Relaxed surfaces of V3Li8N32Nb5Al16 (P1)

Miller indices refer to the conventional cell with roughly a = 6.4 Å, b = 5.0 Å, c = 22.3 Å, alpha = 90.0°, beta = 90.3°, gamma = 90.0°. A slab's termination, or an adsorbate's site, needn't be the most stable one. Unless it was free, the lattice is the bulk crystal's, which may come from another functional.

A (103) slab (48 Al, 24 Li, 96 N, 15 Nb and 9 V atoms), relaxed in r2SCAN with the first 96 atoms held:
192
Lattice="4.9815 0 0 -0.0107 29.4662 0 0 0 30.6661" pbc="T T F"
N 2.956 23.065 11.818
Al 2.467 3.534 11.914
N 0.564 3.554 11.933
N 3.049 8.301 12.032
Al 4.956 8.303 12.038
Li 0.043 23.114 11.97
N 0.481 17.859 12.226
Li 2.567 17.975 12.221
N 0.696 0.563 12.382
V 2.49 0.468 12.45
N 3.053 5.226 12.579
Al 4.96 5.247 12.56
Al 2.489 14.816 12.742
Li 0.041 19.807 12.667
N 2.978 19.892 12.69
N 0.594 14.903 12.87
N 3.09 2.094 12.968
Al 0.003 2.177 13.109
N 0.48 26.456 13.203
Li 2.545 26.614 13.172
N 0.561 11.776 13.256
Al 2.468 11.752 13.278
V -0.004 16.532 13.375
N 3.184 16.431 13.456
Li 0.067 28.442 13.614
N 2.968 28.592 13.577
N 0.558 8.7 13.808
Al 2.465 8.698 13.802
Li 2.542 23.374 13.767
N 3.052 13.442 13.911
Al 4.955 13.465 13.926
N 0.479 23.458 13.958
N 0.564 5.638 14.323
Al 2.466 5.643 14.347
Al 4.957 10.4 14.439
V 0.002 25.134 14.371
N 3.197 25.124 14.441
N 3.049 10.391 14.453
Nb 2.501 20.091 14.53
N 0.567 20.267 14.528
N 0.419 2.546 14.921
Li 2.522 2.52 14.918
N 3.05 7.346 14.966
Al 4.954 7.332 14.984
N 0.597 16.789 15.06
N 3.064 21.831 15.125
Al 2.49 16.881 15.161
Nb 0.016 21.981 15.177
Nb 2.496 28.692 15.45
Al 0.002 4.279 15.507
N 0.559 28.829 15.503
N 3.09 4.376 15.599
N 0.558 13.815 15.705
Al 2.462 13.825 15.69
Li 0.028 18.649 15.747
N 2.902 18.611 15.766
N 0.568 25.43 16.049
N 3.064 0.926 16.123
Nb 0.015 1.068 16.165
N 0.558 10.769 16.216
Al 2.466 10.758 16.229
Nb 2.512 25.418 16.204
N 3.053 15.523 16.345
Al 4.956 15.52 16.318
N 2.955 27.223 16.649
Al 2.466 7.692 16.745
N 0.562 7.712 16.765
Li 0.041 27.272 16.801
N 3.048 12.459 16.864
Al 4.955 12.461 16.87
N 0.48 22.017 17.057
Li 2.566 22.133 17.053
N 0.694 4.721 17.213
V 2.489 4.626 17.281
N 3.051 9.384 17.41
Al 4.959 9.405 17.392
Li 0.04 23.965 17.498
N 2.976 24.05 17.521
Al 2.488 18.974 17.573
N 0.593 19.061 17.701
N 3.088 6.252 17.799
Al 0.002 6.335 17.94
N 0.489 1.147 18.034
Li 2.554 1.305 18.003
N 0.559 15.934 18.088
Al 2.466 15.91 18.109
V -0.005 20.69 18.206
N 3.182 20.589 18.287
Li 0.077 3.134 18.445
N 2.977 3.284 18.408
N 0.557 12.858 18.639
Al 2.464 12.856 18.633
Li 2.54 27.532 18.598
N 3.051 17.6 18.742
Al 4.954 17.623 18.758
N 0.477 27.616 18.789
Li 2.521 13.847 7.32
N 0.542 13.575 7.462
Li 4.944 15.421 7.827
N 2.96 15.621 7.935
N 0.59 10.706 7.973
Al 2.349 10.791 8.223
V 4.974 12.395 8.499
N 0.571 7.682 8.563
N 3.123 12.362 8.594
Al 2.319 7.726 8.772
Li 2.567 19.204 8.895
N 0.49 19.395 9.042
N 0.573 4.611 9.079
Al 4.965 9.34 9.075
N 3.065 9.355 9.121
Al 2.324 4.665 9.255
V 0.027 20.935 9.509
N 3.216 21.068 9.525
N 0.574 1.496 9.559
N 3.067 6.292 9.648
Al 4.97 6.281 9.579
Nb 2.528 15.965 9.623
N 0.5 16.172 9.65
Al 2.328 1.566 9.8
N 3.071 3.219 10.112
Al 4.977 3.189 10.071
N 0.604 12.642 10.24
N 3.081 17.825 10.228
Al 2.472 12.805 10.328
Nb 0 17.831 10.323
Li 2.458 27.81 10.29
N 0.669 24.49 10.442
N 0.455 27.798 10.382
Nb 2.534 24.351 10.5
Al 0.008 0.122 10.636
N 3.095 0.19 10.74
N 0.553 9.684 10.898
Al 2.445 9.723 10.94
Li 0.022 14.505 10.874
N 2.903 14.494 10.944
N 3.071 26.037 11.13
N 0.606 21.245 11.182
Nb 2.536 21.214 11.336
Nb 0.094 26.256 11.285
N 0.554 6.617 11.422
Al 2.441 6.624 11.466
N 3.053 11.401 11.514
Al 4.957 11.404 11.478
N 0.562 9.755 19.156
Al 2.466 9.753 19.19
N 3.043 14.542 19.248
Al 4.93 14.536 19.202
V 0.026 29.327 19.228
N 3.226 29.32 19.318
Nb 2.601 24.378 19.421
N 0.597 24.646 19.553
N 0.417 6.659 19.733
Al 4.935 11.434 19.731
Li 2.519 6.647 19.797
N 3.044 11.473 19.771
N 0.601 20.983 19.919
Al 2.497 21.049 20.036
Nb 0.056 26.361 20.134
N 3.166 26.219 20.2
Nb 2.499 3.308 20.319
Al 4.964 8.349 20.343
N 2.944 22.844 20.341
N 0.604 3.321 20.417
N 3.096 8.513 20.426
Li 4.972 22.836 20.4
N 0.577 17.945 20.559
Al 2.485 17.973 20.602
Al 4.818 19.601 20.86
N 3 4.959 21.008
Nb 0.049 5.177 21.042
N 0.574 14.87 21.021
N 0.6 29.379 20.962
Nb 2.58 0.004 21.104
Al 2.478 14.879 21.092
N 3.064 19.669 21.106
Al 4.813 16.497 21.416
N 0.575 11.803 21.549
N 2.958 1.694 21.571
Li 0.069 1.86 21.606
Al 2.474 11.817 21.595
N 3.062 16.551 21.594
Al 4.809 13.433 21.896
N 0.634 8.794 22.076
N 3.061 13.476 22.105
V 2.486 8.76 22.168
Al 4.842 10.365 22.446
N 0.476 5.527 22.727
N 3.083 10.45 22.696
Li 2.461 5.725 22.83
N 3.036 7.575 23.199
Li 0.033 7.301 23.341
